Relaxed point defects in Zr3N4 (Pnma)

Each is one defect in a periodic cell, named by the atoms that it adds and removes. Nearby atoms may have rearranged, and its site needn't be the most stable one. Unless it was free, the lattice is the bulk crystal's, which may come from another functional.

One Zr vacancy (N48Zr35, charge -4), loosely relaxed in r2SCAN:
83
Lattice="9.7969 0 0 0 9.8461 0 0 0 10.8171" pbc="T T T"
N 8.441 0.823 0.183
N 8.361 4.121 0.199
N 8.358 7.372 0.2
N 5.927 2.479 0.324
N 5.885 5.742 0.294
N 5.925 9.008 0.324
Zr 3.87 2.43 0.991
Zr 3.831 5.742 0.985
Zr 3.869 9.056 0.988
Zr 0.759 0.819 1.184
Zr 0.671 4.092 1.352
Zr 0.671 7.387 1.351
Zr 7.588 2.445 1.585
Zr 7.513 5.733 1.6
Zr 7.586 9.018 1.582
N 2.566 0.82 2.327
N 2.566 4.116 2.344
N 2.564 7.37 2.347
N 9.739 2.429 2.416
N 9.666 5.741 2.439
N 9.739 9.057 2.414
N 4.874 5.745 2.946
N 4.827 2.443 3.008
N 4.825 9.045 3.009
N 7.462 0.82 3.067
N 7.462 4.085 3.077
N 7.462 7.4 3.077
Zr 2.642 2.45 3.813
Zr 2.672 5.739 3.831
Zr 2.643 9.027 3.814
Zr 5.614 0.822 4.127
Zr 5.574 4.087 4.071
Zr 5.577 7.404 4.071
Zr 8.786 2.453 4.389
Zr 8.753 5.746 4.394
Zr 8.79 9.037 4.386
N 1.028 2.438 5.101
N 1.016 5.744 5.063
N 1.029 9.056 5.1
N 3.527 0.826 5.244
N 3.521 4.124 5.198
N 3.513 7.368 5.2
N 6.333 2.489 5.603
N 6.32 5.744 5.607
N 6.328 8.995 5.604
N 8.803 0.822 5.654
N 8.803 4.101 5.702
N 8.805 7.393 5.702
Zr 1.081 4.098 6.414
Zr 1.085 7.392 6.41
Zr 1.118 0.822 6.587
Zr 4.196 2.435 6.809
Zr 4.195 5.738 6.79
Zr 4.198 9.043 6.812
Zr 7.165 4.103 6.994
Zr 7.167 7.394 6.994
Zr 7.316 0.827 7.124
N 2.273 2.583 7.597
N 2.27 8.901 7.597
N 2.315 5.742 7.72
N 5.064 0.819 7.817
N 4.961 4.104 7.852
N 4.96 7.381 7.853
N 9.491 0.824 8.192
N 0.03 4.121 8.361
N 0.031 7.368 8.36
N 7.21 2.529 8.528
N 7.221 5.746 8.502
N 7.209 8.962 8.528
Zr 2.223 3.989 9.233
Zr 2.222 7.496 9.236
Zr 9.173 9.038 9.448
Zr 9.171 2.454 9.454
Zr 9.138 5.744 9.485
Zr 5.851 0.819 9.831
Zr 5.962 4.098 9.803
Zr 5.965 7.384 9.802
N 3.882 4.089 10.506
N 3.883 7.393 10.506
N 3.91 0.819 10.578
N 1.379 5.744 10.637
N 1.27 2.607 10.667
N 1.269 8.877 10.669

One interstitial Zr atom (N48Zr37, charge +4), loosely relaxed in r2SCAN:
85
Lattice="9.7969 0 0 0 9.8461 0 0 0 10.8171" pbc="T T T"
N 8.438 0.81 0.172
N 8.426 4.11 0.17
N 8.569 7.386 0.18
N 5.934 2.456 0.3
N 5.877 5.795 0.384
N 5.881 8.973 0.387
Zr 3.423 5.513 0.772
Zr 3.428 9.258 0.775
Zr 3.913 2.461 1.021
Zr 0.647 0.887 1.331
Zr 0.647 4.03 1.334
Zr 0.697 7.383 1.325
Zr 7.698 5.685 1.5
Zr 7.699 9.066 1.492
Zr 7.485 2.454 1.655
Zr 5.12 7.38 1.87
N 2.628 0.833 2.248
N 2.628 4.089 2.245
N 2.696 7.377 2.308
N 9.765 5.753 2.376
N 9.772 9.012 2.382
N 9.747 2.459 2.453
N 7.237 7.384 2.907
N 4.934 2.462 2.967
N 7.509 0.801 3.07
N 7.509 4.119 3.068
N 4.871 5.801 3.146
N 4.857 8.974 3.131
Zr 2.777 5.76 3.82
Zr 2.769 9.006 3.816
Zr 2.7 2.458 3.857
Zr 5.635 0.827 4.086
Zr 5.633 4.089 4.085
Zr 8.825 5.696 4.329
Zr 8.82 9.081 4.331
Zr 8.755 2.464 4.417
Zr 5.79 7.383 4.575
N 1.062 5.739 5.035
N 1.06 9.031 5.04
N 1.027 2.465 5.054
N 3.529 0.844 5.198
N 3.537 4.083 5.201
N 3.573 7.385 5.267
N 8.793 7.386 5.522
N 6.372 2.466 5.614
N 8.82 0.808 5.697
N 8.818 4.124 5.697
N 6.352 5.723 5.732
N 6.347 9.057 5.72
Zr 1.079 7.384 6.322
Zr 1.073 0.818 6.351
Zr 1.07 4.109 6.353
Zr 4.279 2.462 6.768
Zr 4.225 5.707 6.816
Zr 4.227 9.061 6.814
Zr 7.208 0.836 7.021
Zr 7.203 4.099 7.018
Zr 7.557 7.389 7.162
N 2.328 2.463 7.661
N 2.282 5.73 7.684
N 2.283 9.043 7.682
N 4.996 0.827 7.853
N 4.997 4.101 7.855
N 4.621 7.389 8.059
N 9.623 7.386 8.157
N 0.043 0.834 8.34
N 0.05 4.094 8.345
N 7.208 2.462 8.527
N 7.223 5.769 8.559
N 7.221 9.006 8.556
Zr 2.206 0.884 9.123
Zr 2.208 4.044 9.124
Zr 2.511 7.391 9.082
Zr 9.187 5.74 9.426
Zr 9.186 9.036 9.425
Zr 9.101 2.466 9.467
Zr 5.907 7.38 9.733
Zr 5.976 0.799 9.815
Zr 5.985 4.112 9.818
N 3.883 0.915 10.38
N 3.887 4.002 10.383
N 1.341 2.461 10.588
N 1.513 5.709 10.579
N 1.51 9.058 10.577
N 3.889 7.385 10.658

One interstitial Zr atom (N48Zr37, charge +3, atomic moments summing to 0.8 μB), loosely relaxed in r2SCAN:
85
Lattice="9.7969 0 0 0 9.8461 0 0 0 10.8171" pbc="T T T"
N 8.438 0.811 0.165
N 8.429 4.108 0.169
N 8.566 7.383 0.169
N 5.937 2.457 0.305
N 5.89 5.793 0.358
N 5.894 8.981 0.359
Zr 3.48 5.526 0.812
Zr 3.447 9.251 0.787
Zr 3.912 2.459 1.017
Zr 0.651 0.88 1.331
Zr 0.669 4.04 1.331
Zr 0.708 7.379 1.32
Zr 7.689 5.696 1.497
Zr 7.687 9.066 1.504
Zr 7.5 2.463 1.644
Zr 5.155 7.399 1.823
N 2.615 0.837 2.255
N 2.609 4.078 2.267
N 2.68 7.383 2.306
N 9.738 2.461 2.441
N 9.76 5.755 2.379
N 9.764 9.012 2.383
N 7.243 7.382 2.91
N 4.911 2.461 2.97
N 7.504 0.808 3.069
N 7.505 4.115 3.07
N 4.846 5.787 3.155
N 4.85 8.982 3.168
Zr 2.765 5.753 3.811
Zr 2.769 9.005 3.801
Zr 2.698 2.459 3.851
Zr 5.626 0.83 4.084
Zr 5.623 4.1 4.08
Zr 8.822 5.689 4.332
Zr 8.826 9.076 4.334
Zr 8.753 2.461 4.415
Zr 5.759 7.381 4.552
N 1.057 5.733 5.047
N 1.063 9.028 5.046
N 1.023 2.462 5.059
N 3.523 0.849 5.212
N 3.532 4.079 5.21
N 3.565 7.382 5.265
N 8.8 7.383 5.528
N 6.375 2.458 5.626
N 8.82 0.804 5.697
N 8.816 4.116 5.7
N 6.352 5.724 5.721
N 6.351 9.041 5.724
Zr 1.085 7.381 6.327
Zr 1.077 0.813 6.356
Zr 1.069 4.106 6.364
Zr 4.269 2.461 6.765
Zr 4.218 5.709 6.817
Zr 4.221 9.058 6.815
Zr 7.206 0.837 7.015
Zr 7.199 4.095 7.016
Zr 7.542 7.387 7.147
N 2.328 2.467 7.675
N 2.283 5.728 7.689
N 2.287 9.043 7.691
N 4.996 0.826 7.845
N 5.002 4.101 7.845
N 4.641 7.385 8.04
N 9.634 7.39 8.158
N 0.047 0.834 8.34
N 0.047 4.093 8.345
N 7.206 2.457 8.527
N 7.226 5.768 8.545
N 7.221 9.006 8.548
Zr 2.21 0.884 9.139
Zr 2.504 7.386 9.106
Zr 2.213 4.061 9.151
Zr 9.185 5.747 9.424
Zr 9.182 9.035 9.427
Zr 9.101 2.466 9.466
Zr 5.923 7.382 9.714
Zr 5.98 0.799 9.811
Zr 5.978 4.115 9.819
N 3.892 0.923 10.38
N 3.899 3.996 10.386
N 1.341 2.463 10.59
N 1.505 5.72 10.579
N 3.901 7.387 10.645
N 1.505 9.053 10.576

N in place of one Zr atom (N49Zr35, charge +1), loosely relaxed in r2SCAN:
84
Lattice="9.7969 0 0 0 9.8461 0 0 0 10.8171" pbc="T T T"
N 8.144 0.822 0.091
N 8.457 4.041 0.238
N 8.454 7.449 0.236
N 5.867 2.494 0.343
N 5.975 5.746 0.298
N 5.867 8.996 0.343
Zr 3.783 2.514 0.98
Zr 3.904 5.747 1.007
Zr 3.785 8.977 0.982
Zr 0.744 4.082 1.24
Zr 0.742 7.394 1.25
Zr 7.556 2.392 1.518
Zr 7.559 9.092 1.515
Zr 7.599 5.74 1.589
N 0.773 0.82 2.307
N 2.573 4.104 2.31
N 2.574 7.383 2.309
N 2.166 0.821 2.35
N 0.152 2.026 2.352
N 9.793 5.744 2.386
N 0.155 9.462 2.354
N 4.911 5.747 2.939
N 4.747 2.432 2.974
N 4.747 9.06 2.977
N 7.468 0.823 3.093
N 7.561 4.039 3.07
N 7.56 7.453 3.07
Zr 2.611 5.745 3.779
Zr 2.668 2.526 3.886
Zr 2.666 8.962 3.888
Zr 5.611 4.101 4.036
Zr 5.611 7.396 4.036
Zr 5.546 0.825 4.056
Zr 8.682 2.428 4.443
Zr 8.787 5.74 4.368
Zr 8.679 9.054 4.448
N 0.962 2.453 5.073
N 1.007 5.741 5.075
N 0.961 9.028 5.075
N 3.489 0.821 5.2
N 3.498 4.099 5.168
N 3.497 7.385 5.17
N 6.329 2.471 5.586
N 6.28 5.74 5.569
N 6.328 9.015 5.584
N 8.775 4.107 5.692
N 8.774 7.377 5.692
N 8.778 0.821 5.762
Zr 1.079 0.82 6.446
Zr 1.026 4.098 6.408
Zr 1.026 7.384 6.408
Zr 4.216 5.742 6.726
Zr 4.234 2.447 6.791
Zr 4.231 9.037 6.789
Zr 7.175 4.104 7.003
Zr 7.173 7.386 7.005
Zr 7.147 0.823 7.053
N 2.314 2.445 7.683
N 2.296 5.742 7.661
N 2.316 9.041 7.684
N 4.923 7.374 7.847
N 4.99 0.818 7.854
N 4.915 4.109 7.852
N 0.02 4.112 8.335
N 0.017 7.373 8.335
N 0.056 0.82 8.423
N 7.217 2.49 8.497
N 7.211 5.742 8.5
N 7.219 8.999 8.494
Zr 2.317 4.084 9.158
Zr 2.312 7.403 9.162
Zr 2.136 0.817 9.378
Zr 9.149 5.744 9.407
Zr 9.132 2.464 9.496
Zr 9.13 9.025 9.499
Zr 5.947 4.104 9.796
Zr 5.948 7.384 9.798
Zr 5.964 0.822 9.873
N 1.461 2.615 10.494
N 3.915 4.141 10.499
N 3.916 7.351 10.497
N 1.459 8.875 10.491
N 3.844 0.821 10.58
N 1.397 5.748 10.651

N in place of one Zr atom (N49Zr35, charge +3), loosely relaxed in r2SCAN:
84
Lattice="9.7969 0 0 0 9.8461 0 0 0 10.8171" pbc="T T T"
N 8.399 0.796 0.232
N 8.378 4.124 0.178
N 8.401 7.456 0.241
N 5.955 2.499 0.276
N 5.91 5.804 0.306
N 5.889 9.057 0.255
Zr 3.864 5.788 1.036
Zr 3.871 9.068 1.002
Zr 3.927 2.502 1.051
Zr 0.669 0.828 1.35
Zr 0.724 4.098 1.41
Zr 0.679 7.371 1.482
Zr 7.505 5.754 1.631
Zr 7.338 9.024 1.686
Zr 7.433 2.465 1.753
N 2.641 0.84 2.285
N 2.623 4.078 2.322
N 2.624 7.39 2.322
N 9.703 2.485 2.406
N 9.754 5.728 2.466
N 0.287 9.035 2.717
N 5.037 9.011 2.838
N 5.089 2.473 2.876
N 4.883 5.728 2.977
N 7.508 4.144 3.1
N 7.528 7.403 3.107
N 7.614 0.761 3.209
Zr 2.52 9.068 3.767
Zr 2.66 2.423 3.875
Zr 2.666 5.705 3.864
Zr 5.567 0.812 4.046
Zr 5.627 4.11 4.102
Zr 5.575 7.363 4.052
Zr 8.918 2.392 4.432
Zr 8.755 5.7 4.434
Zr 8.787 9.024 4.427
N 1.048 2.413 5.043
N 3.629 0.781 5.073
N 1.02 5.66 5.146
N 3.529 4.071 5.212
N 3.482 7.377 5.181
N 1.032 9.141 5.362
N 6.345 5.75 5.606
N 6.253 9.042 5.617
N 6.294 2.431 5.652
N 8.798 4.022 5.709
N 8.819 7.378 5.721
N 8.916 0.701 6.066
Zr 1.052 3.918 6.426
Zr 1.021 7.217 6.485
Zr 4.207 9.05 6.617
N 1.089 9.67 6.63
Zr 4.164 2.505 6.766
Zr 4.228 5.772 6.794
Zr 6.957 0.841 6.985
Zr 7.203 4.083 7.04
Zr 7.16 7.404 7.011
N 0.049 0.538 7.052
N 2.09 9.259 7.492
N 2.367 2.606 7.845
N 4.988 4.115 7.834
N 2.315 5.813 7.779
N 4.942 7.452 7.794
N 4.837 0.796 7.859
N 9.759 4.099 8.401
N 0.019 7.409 8.436
N 7.25 2.398 8.494
N 7.186 5.781 8.501
N 7.225 9.073 8.504
Zr 2.346 0.97 9.206
Zr 2.241 4.165 9.247
Zr 2.106 7.366 9.364
Zr 9.064 5.745 9.466
Zr 8.986 2.631 9.686
Zr 8.982 8.915 9.684
Zr 5.948 0.856 9.793
Zr 5.903 4.153 9.81
Zr 5.865 7.422 9.76
N 3.891 0.885 10.495
N 3.873 4.138 10.531
N 3.851 7.429 10.497
N 1.321 9.13 10.525
N 1.31 2.43 10.556
N 1.385 5.826 10.654

N in place of one Zr atom (N49Zr35, charge -1), loosely relaxed in r2SCAN:
84
Lattice="9.7969 0 0 0 9.8461 0 0 0 10.8171" pbc="T T T"
N 8.448 0.826 0.162
N 8.396 4.068 0.177
N 8.311 7.384 0.217
N 5.871 2.419 0.276
N 5.889 5.751 0.282
N 5.823 9.115 0.288
Zr 3.83 5.771 0.985
Zr 3.788 9.03 1.049
Zr 3.868 2.532 1.1
Zr 0.671 7.367 1.344
Zr 0.653 0.714 1.351
Zr 0.681 4.161 1.354
Zr 7.574 2.443 1.548
Zr 7.496 5.727 1.594
Zr 7.48 8.991 1.597
N 2.576 0.771 2.34
N 9.736 2.429 2.347
N 2.586 4.08 2.328
N 2.58 7.388 2.326
N 9.717 5.667 2.436
N 9.709 9.002 2.453
N 4.883 5.738 2.93
N 4.879 9.017 2.95
N 7.466 0.817 3.045
N 4.837 2.438 2.998
N 7.471 4.073 3.063
N 7.477 7.364 3.075
Zr 2.636 2.41 3.839
Zr 2.672 5.709 3.832
Zr 2.642 9.004 3.875
Zr 5.628 0.808 4.105
Zr 5.578 4.086 4.053
Zr 5.578 7.386 4.061
Zr 8.779 2.45 4.353
Zr 8.746 5.734 4.404
Zr 8.75 9.015 4.41
N 1.008 2.431 5.074
N 1.008 5.744 5.055
N 1.01 9.041 5.108
N 3.529 0.804 5.225
N 3.519 4.119 5.17
N 3.534 7.362 5.192
N 8.805 0.829 5.627
N 6.313 2.483 5.598
N 6.304 5.719 5.607
N 6.349 9.007 5.594
N 8.789 4.088 5.715
N 8.79 7.37 5.716
Zr 1.057 4.077 6.373
Zr 1.067 7.388 6.418
Zr 1.113 0.814 6.589
Zr 4.197 2.447 6.773
Zr 4.215 5.769 6.753
Zr 4.202 9.045 6.814
Zr 7.126 4.11 6.939
Zr 7.174 7.38 7.026
Zr 7.321 0.809 7.058
N 2.279 2.622 7.529
N 2.273 8.91 7.595
N 2.33 5.785 7.71
N 5.032 0.83 7.824
N 4.979 7.381 7.847
N 4.858 4.11 7.896
N 9.483 0.814 8.178
N 0.134 4.078 8.429
N 0.028 7.366 8.381
N 7.2 2.512 8.506
N 7.225 5.71 8.486
N 7.198 8.989 8.537
Zr 2.369 4.134 9.05
Zr 2.206 7.545 9.226
Zr 9.064 2.438 9.391
Zr 9.143 5.717 9.471
Zr 9.149 9.042 9.467
Zr 5.911 0.826 9.729
Zr 5.926 4.107 9.792
Zr 5.937 7.411 9.813
N 2.49 1.337 9.917
N 3.632 0.899 10.472
N 3.88 4.11 10.529
N 3.868 7.42 10.507
N 1.775 2.229 10.661
N 1.379 5.697 10.652
N 1.269 8.848 10.713

N in place of one Zr atom (N49Zr35, charge -3), loosely relaxed in r2SCAN:
84
Lattice="9.7969 0 0 0 9.8461 0 0 0 10.8171" pbc="T T T"
N 8.436 0.826 0.135
N 8.319 4.111 0.18
N 8.314 7.381 0.18
N 5.89 2.415 0.306
N 5.859 5.745 0.28
N 5.887 9.077 0.303
Zr 3.824 5.744 0.979
Zr 0.869 0.815 1.054
Zr 3.915 2.474 1.139
Zr 3.91 9.014 1.138
Zr 0.669 4.092 1.358
Zr 0.671 7.386 1.353
Zr 7.615 2.432 1.539
Zr 7.61 9.026 1.542
Zr 7.488 5.728 1.598
N 2.635 0.817 2.286
N 2.589 4.096 2.336
N 2.59 7.39 2.336
N 9.758 2.419 2.377
N 9.653 5.742 2.414
N 9.75 9.065 2.371
N 4.898 5.741 2.941
N 7.463 0.821 3.043
N 4.843 2.454 3.026
N 4.85 9.028 3.021
N 7.465 4.072 3.057
N 7.467 7.41 3.057
Zr 2.696 5.736 3.836
Zr 2.634 2.448 3.86
Zr 2.645 9.024 3.868
Zr 5.647 0.823 4.139
Zr 5.613 4.099 4.09
Zr 5.615 7.389 4.089
Zr 8.797 2.446 4.344
Zr 8.805 9.038 4.341
Zr 8.757 5.743 4.373
N 1.018 5.742 5.037
N 1.02 2.431 5.1
N 1.022 9.052 5.095
N 3.519 0.82 5.23
N 3.519 4.113 5.187
N 3.517 7.372 5.187
N 8.807 0.817 5.617
N 6.339 2.468 5.606
N 6.32 5.74 5.602
N 6.325 9.008 5.611
N 8.791 4.094 5.668
N 8.792 7.393 5.669
Zr 1.061 4.101 6.404
Zr 1.063 7.383 6.404
Zr 1.108 0.815 6.587
Zr 4.18 2.445 6.823
Zr 4.198 5.737 6.791
Zr 4.191 9.032 6.827
Zr 7.202 4.105 7.009
Zr 7.199 7.386 7.008
Zr 7.317 0.824 7.056
N 2.256 2.599 7.589
N 2.255 8.878 7.586
N 2.295 5.739 7.701
N 5.029 0.818 7.83
N 4.945 4.106 7.859
N 4.944 7.372 7.86
N 9.476 0.821 8.161
N 9.755 4.135 8.305
N 9.758 7.352 8.309
N 7.181 2.498 8.521
N 7.19 5.744 8.499
N 7.181 8.99 8.52
Zr 2.219 4.027 9.229
Zr 2.219 7.458 9.229
Zr 9.153 2.46 9.41
Zr 9.154 9.025 9.41
Zr 9.105 5.742 9.474
Zr 5.958 0.818 9.745
Zr 5.929 4.086 9.806
Zr 5.932 7.398 9.808
N 2.535 0.826 10.285
N 3.809 0.826 10.461
N 3.867 4.059 10.524
N 3.869 7.428 10.522
N 1.201 2.71 10.615
N 1.377 5.744 10.6
N 1.202 8.774 10.615

N in place of one Zr atom (N49Zr35, charge -2, atomic moments summing to 0.7 μB), loosely relaxed in r2SCAN:
84
Lattice="9.7969 0 0 0 9.8461 0 0 0 10.8171" pbc="T T T"
N 8.434 0.827 0.163
N 8.407 4.081 0.172
N 8.321 7.404 0.215
N 5.878 2.464 0.288
N 5.909 5.796 0.298
N 5.817 9.137 0.286
Zr 3.853 5.819 1.014
Zr 3.744 9.084 0.999
Zr 3.879 2.553 1.107
Zr 0.656 0.744 1.321
Zr 0.693 4.161 1.334
Zr 0.666 7.384 1.338
Zr 7.577 2.458 1.556
Zr 7.524 5.75 1.59
Zr 7.486 9.008 1.582
N 2.569 0.794 2.337
N 9.717 2.439 2.334
N 2.583 4.077 2.338
N 2.568 7.394 2.333
N 9.715 5.674 2.433
N 9.7 9.01 2.447
N 7.457 0.822 3.04
N 4.846 2.444 3.006
N 4.867 5.742 2.958
N 4.861 9.017 2.954
N 7.467 4.085 3.066
N 7.468 7.372 3.075
Zr 2.637 2.422 3.839
Zr 2.671 5.715 3.835
Zr 2.641 9.008 3.853
Zr 5.618 0.802 4.098
Zr 5.577 4.097 4.063
Zr 5.575 7.402 4.07
Zr 8.778 2.444 4.35
Zr 8.746 5.72 4.404
Zr 8.752 9.003 4.397
N 0.991 2.426 5.041
N 1.002 5.733 5.053
N 1.008 9.026 5.096
N 3.527 0.792 5.215
N 3.52 4.116 5.177
N 3.521 7.353 5.205
N 8.793 0.82 5.62
N 6.297 2.474 5.608
N 6.312 5.695 5.623
N 6.342 8.99 5.593
N 8.783 4.074 5.724
N 8.784 7.359 5.71
Zr 1.059 4.07 6.389
Zr 1.067 7.375 6.411
Zr 1.1 0.809 6.563
Zr 4.201 2.403 6.762
Zr 4.18 5.729 6.785
Zr 4.184 9.008 6.816
Zr 7.128 4.077 6.948
Zr 7.176 7.346 7.032
Zr 7.311 0.773 7.063
N 2.245 2.556 7.436
N 2.263 8.878 7.6
N 2.319 5.72 7.716
N 5.036 0.799 7.814
N 4.807 4.055 7.941
N 4.972 7.356 7.852
N 9.484 0.79 8.173
N 0.143 4.038 8.423
N 0.013 7.342 8.363
N 7.198 2.487 8.515
N 7.223 5.681 8.49
N 7.2 8.967 8.532
Zr 2.415 3.916 9.098
Zr 2.211 7.471 9.233
Zr 9.075 2.4 9.397
Zr 9.18 5.672 9.46
Zr 9.165 9.006 9.462
Zr 5.881 0.864 9.745
Zr 5.93 4.14 9.811
Zr 5.937 7.441 9.816
N 2.803 1.846 9.943
N 3.647 0.899 10.431
N 3.868 7.438 10.502
N 3.904 4.189 10.587
N 1.656 2.243 10.659
N 1.353 5.729 10.66
N 1.281 8.854 10.698

Zr in place of one N atom (N47Zr37, charge +1), loosely relaxed in r2SCAN:
84
Lattice="9.7969 0 0 0 9.8461 0 0 0 10.8171" pbc="T T T"
N 8.372 0.813 0.238
N 8.407 4.093 0.182
N 8.404 7.377 0.177
N 5.911 2.456 0.287
N 5.942 5.737 0.324
N 5.907 9.026 0.289
Zr 3.86 2.471 0.963
Zr 3.872 5.741 1.012
Zr 3.847 9.011 0.974
Zr 0.743 0.805 1.325
Zr 0.702 4.112 1.327
Zr 0.698 7.364 1.334
Zr 7.52 2.431 1.554
Zr 7.567 5.736 1.607
Zr 7.512 9.042 1.565
N 2.597 0.808 2.298
N 2.599 4.164 2.252
N 2.602 7.337 2.253
N 9.717 5.74 2.408
N 0.066 2.458 2.459
N 0.029 9.023 2.451
N 7.411 0.82 2.977
N 4.772 2.467 2.972
N 4.861 5.742 2.983
N 4.787 9.012 2.976
N 7.501 4.069 3.069
N 7.505 7.404 3.075
Zr 2.556 2.53 3.656
Zr 2.595 8.911 3.703
Zr 2.71 5.726 3.854
Zr 5.541 0.821 3.985
Zr 5.62 4.103 4.056
Zr 5.629 7.375 4.061
Zr 8.774 2.496 4.286
Zr 8.775 9 4.299
Zr 8.786 5.746 4.396
N 1.03 5.748 5.095
N 1.061 2.256 5.211
N 3.499 7.36 5.245
N 1.052 9.258 5.23
N 3.502 4.132 5.25
N 8.375 0.828 5.457
N 6.222 2.55 5.597
N 6.447 5.744 5.57
N 6.232 8.941 5.6
N 8.869 4.054 5.669
N 8.869 7.432 5.669
Zr 2.525 0.829 6.136
Zr 1.122 4.071 6.39
Zr 1.121 7.434 6.398
Zr 0.123 0.86 6.709
Zr 4.155 5.748 6.713
Zr 4.419 2.72 6.804
Zr 4.425 8.775 6.809
Zr 6.919 0.826 6.944
Zr 7.283 4.14 7.004
Zr 7.289 7.355 7.009
N 4.851 0.824 7.74
N 2.389 2.475 7.701
N 2.319 5.739 7.721
N 2.412 8.994 7.715
N 5.094 4.233 7.873
N 5.087 7.253 7.887
N 0.028 4.044 8.326
N 0.027 7.43 8.328
N 7.218 2.424 8.477
N 7.299 5.746 8.493
N 7.228 9.066 8.469
N 0.149 0.814 8.732
Zr 2.268 0.812 9.21
Zr 2.252 4.09 9.247
Zr 2.269 7.389 9.242
Zr 9.175 5.749 9.431
Zr 9.057 2.501 9.553
Zr 9.058 8.988 9.554
Zr 5.932 0.819 9.777
Zr 5.998 4.126 9.812
Zr 6.002 7.358 9.821
N 3.906 0.818 10.494
N 3.924 4.114 10.466
N 3.923 7.363 10.474
N 1.454 2.505 10.634
N 1.397 5.743 10.592
N 1.458 8.988 10.643

Zr in place of one N atom (N47Zr37, charge +3), loosely relaxed in r2SCAN:
84
Lattice="9.7969 0 0 0 9.8461 0 0 0 10.8171" pbc="T T T"
N 5.947 2.465 0.214
N 8.379 7.419 0.194
N 8.366 0.772 0.275
N 8.347 4.163 0.284
N 5.886 5.765 0.337
N 5.906 9.035 0.297
Zr 3.859 2.45 0.957
Zr 3.833 5.744 0.99
Zr 3.871 9.027 0.961
Zr 0.668 0.792 1.379
Zr 0.694 4.132 1.419
Zr 0.653 7.371 1.369
Zr 7.539 5.738 1.649
Zr 7.409 2.456 1.735
Zr 7.524 9.024 1.657
N 2.6 0.815 2.301
N 2.593 4.097 2.327
N 2.583 7.379 2.286
N 9.681 2.456 2.422
N 9.697 9.018 2.443
N 9.695 5.749 2.454
N 4.948 2.449 2.863
N 4.867 9 2.941
N 4.832 5.734 2.974
N 7.504 0.801 3.228
N 7.497 4.099 3.216
N 7.506 7.372 3.173
Zr 2.681 8.982 3.711
Zr 2.621 2.467 3.751
Zr 2.684 5.782 3.778
Zr 5.543 0.808 4.03
Zr 5.544 4.09 4.035
Zr 5.604 7.375 4.071
Zr 8.775 2.433 4.336
Zr 8.712 5.693 4.445
Zr 8.745 9.021 4.425
N 1.008 5.78 5.028
N 1.044 8.913 4.982
N 1.045 2.454 5.065
N 3.449 0.783 5.191
N 3.427 4.111 5.229
N 3.557 7.348 5.234
N 6.143 2.434 5.613
N 6.314 5.706 5.612
N 6.263 8.981 5.602
N 8.792 7.373 5.746
N 8.895 0.804 5.929
N 8.853 3.996 5.915
Zr 1.488 0.658 6.159
Zr 1.418 4.247 6.269
Zr 1.009 7.379 6.438
Zr 4.224 2.42 6.776
Zr 4.218 5.774 6.774
Zr 4.233 8.922 6.762
Zr 6.977 0.687 6.905
Zr 6.953 4.167 6.926
Zr 7.241 7.347 7.084
Zr 9.39 2.42 7.259
N 2.167 2.362 7.668
N 2.316 5.723 7.696
N 2.257 9.023 7.676
N 4.956 0.795 7.838
N 4.968 4.039 7.851
N 4.973 7.363 7.865
N 7.557 2.319 8.348
N 0.005 7.358 8.398
N 7.198 5.691 8.506
N 7.238 9.024 8.485
N 0.114 4.045 8.567
Zr 2.212 0.785 9.248
Zr 2.138 4.045 9.269
Zr 2.187 7.36 9.269
Zr 9.084 5.694 9.519
Zr 9.049 8.906 9.585
Zr 5.967 0.788 9.792
Zr 5.898 4.161 9.84
Zr 5.931 7.383 9.837
Zr 8.99 2.497 9.983
N 3.884 0.819 10.465
N 3.868 4.107 10.502
N 3.873 7.386 10.482
N 1.345 9.008 10.576
N 1.366 2.433 10.661
N 1.389 5.74 10.65

Zr in place of one N atom (N47Zr37, charge +5), loosely relaxed in r2SCAN:
84
Lattice="9.7969 0 0 0 9.8461 0 0 0 10.8171" pbc="T T T"
N 5.786 9.111 0.095
N 8.338 0.853 0.213
N 8.464 4.077 0.219
N 8.257 7.371 0.236
N 5.857 2.443 0.378
N 5.931 5.618 0.438
Zr 3.838 5.749 1.011
Zr 3.828 2.48 1.061
Zr 3.82 8.977 1.087
Zr 0.662 0.838 1.371
Zr 0.693 4.12 1.362
Zr 0.624 7.406 1.4
Zr 7.572 2.525 1.663
Zr 7.596 5.701 1.704
Zr 7.199 9.045 1.739
N 2.631 0.812 2.231
N 2.615 4.099 2.279
N 2.589 7.392 2.26
N 9.737 2.464 2.447
N 9.755 5.734 2.475
N 0.225 9.047 2.663
N 5.166 9.026 2.739
N 4.817 2.503 2.971
N 4.82 5.751 2.976
N 7.504 0.829 3.107
N 7.477 4.098 3.141
N 7.52 7.407 3.12
Zr 2.273 9.036 3.662
Zr 2.615 2.491 3.816
Zr 2.609 5.743 3.805
Zr 5.547 0.862 3.99
Zr 5.586 7.347 4.019
Zr 5.552 4.124 4.073
Zr 8.741 2.476 4.435
Zr 8.74 5.772 4.468
Zr 8.752 9.049 4.463
N 3.462 0.865 5.105
N 0.987 2.468 5.1
N 0.99 5.785 5.121
N 3.452 7.388 5.088
N 3.438 4.126 5.209
N 1.022 9.049 5.282
N 6.255 2.477 5.623
N 6.289 5.75 5.608
N 6.199 9.085 5.567
N 8.781 4.115 5.741
N 8.748 0.847 5.782
N 8.748 7.416 5.76
Zr 4 9.021 6.26
Zr 1.061 4.126 6.394
Zr 0.982 0.894 6.457
Zr 0.995 7.356 6.489
Zr 4.186 5.735 6.746
Zr 4.175 2.495 6.756
Zr 7 0.81 6.91
Zr 7.145 4.114 6.988
Zr 7.08 7.411 7.03
N 2.291 2.481 7.734
N 2.307 5.771 7.745
N 4.97 7.464 7.663
N 4.903 4.116 7.849
N 4.883 0.844 7.863
N 2.549 8.999 7.886
N 0.044 4.125 8.343
N 0.023 7.394 8.423
N 0.138 0.802 8.465
N 7.239 2.484 8.528
N 7.146 9.053 8.502
N 7.171 5.752 8.573
Zr 4.691 8.994 8.957
Zr 2.121 0.888 9.237
Zr 2.321 4.129 9.18
Zr 2.114 7.349 9.332
Zr 9.205 2.554 9.479
Zr 9.164 5.687 9.486
Zr 9.149 9.022 9.503
Zr 5.887 4.061 9.802
Zr 6.541 1.015 9.949
Zr 6.378 7.14 10.052
N 3.916 7.398 10.433
N 3.88 4.087 10.514
N 1.438 2.432 10.626
N 1.352 5.742 10.64
N 1.276 9 10.659
